Relaxed crystal structures

LiMnVF6 (P42nm), relaxed in PBE:
{"group": "P4_2nm", "cell": {"a": 4.787, "c": 9.464}, "sites": [["Li", "2a", 0, 0, 0], ["Mn", "2a", 0, 0, 0.3352], ["V", "2a", 0, 0, 0.6689], ["F", "4c", 0.3043, 0.3043, 0.0141], ["F", "4c", 0.3098, 0.3098, 0.3268], ["F", "4c", 0.2868, 0.2868, 0.6671]]}

LiMn2VS4 (I-42m), relaxed in PBE:
{"group": "I-42m", "cell": {"a": 5.486, "c": 10.857}, "sites": [["V", "2a", 0, 0, 0], ["Li", "2b", 0, 0, 0.5], ["Mn", "4d", 0, 0.5, 0.25], ["S", "8i", 0.2394, 0.2394, 0.1255]]}

Li2Mn3V2F12 (P312), relaxed in PBE:
{"group": "P312", "cell": {"a": 5.326, "c": 9.494}, "sites": [["Mn", "1a", 0, 0, 0], ["Mn", "1b", 0, 0, 0.5], ["Mn", "1f", "2/3", "1/3", 0.5], ["V", "2h", "1/3", "2/3", 0.2478], ["Li", "2i", "2/3", "1/3", 0.1634], ["F", "6l", 0.3294, -0.0094, 0.1298], ["F", "6l", 0.6602, -0.0009, 0.3755]]}

LiMnVF6 (P312), relaxed in PBE:
{"group": "P312", "cell": {"a": 5.139, "c": 4.553}, "sites": [["V", "1a", 0, 0, 0], ["Li", "1d", "1/3", "2/3", 0.5], ["Mn", "1f", "2/3", "1/3", 0.5], ["F", "6l", 0.3106, -0.0063, 0.2492]]}

Li2VCl4 (Imma), relaxed in PBE:
{"group": "Imma", "cell": {"a": 7.344, "b": 7.273, "c": 10.627}, "sites": [["V", "4a", 0, 0, 0], ["Li", "4d", 0.25, 0.25, 0.75], ["Li", "4e", 0, 0.25, 0.3591], ["Cl", "8h", 0, -0.0132, 0.2329], ["Cl", "8i", 0.2354, 0.25, -0.0016]]}

Li2Mn3V2Cl12 (C2/m), relaxed in PBE:
{"group": "C2/m", "cell": {"a": 6.469, "b": 11.093, "c": 12.477, "beta": 111.39}, "sites": [["Mn", "4g", 0, 0.1645, 0], ["Mn", "2d", 0, 0.5, 0.5], ["Li", "4h", 0, 0.1515, 0.5], ["V", "4i", -0.0044, 0, 0.2477], ["Cl", "4i", 0.229, 0, 0.1308], ["Cl", "8j", 0.7734, 0.1655, 0.1207], ["Cl", "4i", 0.7596, 0, 0.3694], ["Cl", "8j", 0.2389, 0.1544, 0.3811]]}

Li2Mn3V2Cl12 (P312), relaxed in PBE:
{"group": "P312", "cell": {"a": 6.308, "c": 11.499}, "sites": [["Mn", "1a", 0, 0, 0], ["Mn", "1b", 0, 0, 0.5], ["Mn", "1f", "2/3", "1/3", 0.5], ["V", "2h", "1/3", "2/3", 0.2495], ["Li", "2i", "2/3", "1/3", 0.1904], ["Cl", "6l", 0.3201, -0.0208, 0.1292], ["Cl", "6l", 0.6646, 0.0022, 0.3754]]}

Li2Mn3V2Cl12 (C2/m), relaxed in PBE:
{"group": "C2/m", "cell": {"a": 6.296, "b": 11.069, "c": 11.634, "beta": 100.45}, "sites": [["Mn", "4g", 0, 0.3336, 0], ["Mn", "2d", 0, 0.5, 0.5], ["Li", "4h", 0, 0.1538, 0.5], ["V", "4i", 0.0788, 0, 0.2386], ["Cl", "4i", 0.3736, 0, 0.1226], ["Cl", "8j", 0.875, 0.1676, 0.1242], ["Cl", "4i", 0.8038, 0, 0.3697], ["Cl", "8j", 0.28, 0.1543, 0.3755]]}

LiNiVO4 (Imma), relaxed in PBE:
{"group": "Imma", "cell": {"a": 5.798, "b": 5.901, "c": 8.17}, "sites": [["Ni", "4a", 0, 0, 0], ["Li", "4d", 0.25, 0.25, 0.75], ["V", "4e", 0, 0.25, 0.3725], ["O", "8h", 0, 0.0143, 0.2501], ["O", "8i", 0.2481, 0.25, 0.0032]]}
